Relaxed structures from a DFT study of gaseous LaCl3(OMe2); name: trichloro(dimethyl ether)lanthanum

They can include metastable forms and fragments. An ion may have rearranged or come apart. Learned potentials proposed many of the starting structures.

The neutral form of LaCl3(OMe2) (2 C, 3 Cl, 6 H, 1 La and 1 O atoms, singlet), relaxed in ωB97X-D3(BJ):
13
pbc="F F F"
La 0.219 2.108 0.447
Cl -0.281 2.135 -2.128
Cl 2.725 2.261 1.204
Cl -1.805 2.459 2.079
C 1.079 -1.023 -0.434
O 0.05 -0.354 0.308
C -1.259 -0.911 0.117
H 0.862 -0.967 -1.513
H 1.148 -2.073 -0.108
H 2.025 -0.508 -0.212
H -1.268 -1.958 0.459
H -1.954 -0.318 0.728
H -1.541 -0.851 -0.946

The cation of LaCl3(OMe2) (2 C, 3 Cl, 6 H, 1 La and 1 O atoms, charge +1, doublet), relaxed in ωB97X-D3(BJ):
13
pbc="F F F"
La 0.152 1.921 0.673
Cl 1.22 2.96 -1.572
Cl 2.571 3.159 0.652
Cl -2.039 2.854 1.555
C 0.914 -1.206 -0.594
O -0.09 -0.431 0.1
C -1.327 -1.148 0.326
H 0.527 -1.519 -1.575
H 1.187 -2.084 0.01
H 1.794 -0.561 -0.734
H -1.135 -2.023 0.965
H -2.021 -0.46 0.833
H -1.753 -1.461 -0.639

The anion of LaCl3(OMe2) (2 C, 3 Cl, 6 H, 1 La and 1 O atoms, charge -1, doublet), relaxed in ωB97X-D3(BJ):
13
pbc="F F F"
La -0.629 1.787 1.212
Cl 2.033 1.517 0.785
Cl -0.89 3.937 2.787
Cl -2.352 2.147 -0.835
C -0.021 -0.467 -1.447
O -0.357 -0.559 -0.069
C 0.378 -1.571 0.602
H 1.044 -0.2 -1.564
H -0.655 0.317 -1.881
H -0.225 -1.43 -1.95
H 0.144 -2.56 0.167
H 1.461 -1.37 0.536
H 0.068 -1.549 1.657

The neutral form of LaCl2(OMe2) (2 C, 2 Cl, 6 H, 1 La and 1 O atoms, doublet), relaxed in ωB97X-D3(BJ):
12
pbc="F F F"
La 0.187 1.883 -1.443
Cl 2.757 1.888 -2.012
Cl -1.544 3.545 -0.364
C -1.215 -0.38 0.788
O -0.099 -0.178 -0.086
C 0.907 -1.191 0.013
H -1.884 0.472 0.667
H -0.868 -0.428 1.824
H -1.732 -1.304 0.52
H 1.276 -1.247 1.04
H 1.723 -0.906 -0.652
H 0.493 -2.155 -0.294

The cation of LaCl2(OMe2) (2 C, 2 Cl, 6 H, 1 La and 1 O atoms, charge +1, singlet), relaxed in ωB97X-D3(BJ):
12
pbc="F F F"
La 0.565 1.693 -1.591
Cl 2.584 0.416 -2.424
Cl 1.076 3.429 0.178
C -0.852 0.252 1.174
O -0.325 -0.023 -0.148
C -0.08 -1.434 -0.37
H -0.954 1.333 1.27
H -0.149 -0.117 1.923
H -1.822 -0.235 1.281
H 0.622 -1.798 0.382
H 0.361 -1.541 -1.362
H -1.025 -1.975 -0.313

The anion of LaCl2(OMe2) (2 C, 2 Cl, 6 H, 1 La and 1 O atoms, charge -1, singlet), relaxed in ωB97X-D3(BJ):
12
pbc="F F F"
La 1.043 -0.24 2.142
Cl 0.975 2.189 0.977
Cl 2.265 -0.209 4.506
C 0.573 -0.412 -1.341
O -0.223 -0.616 -0.182
C -1.502 -0.011 -0.295
H 1.542 -0.877 -1.148
H 0.097 -0.889 -2.208
H 0.713 0.658 -1.521
H -1.399 1.068 -0.443
H -2.054 -0.461 -1.131
H -2.028 -0.202 0.643
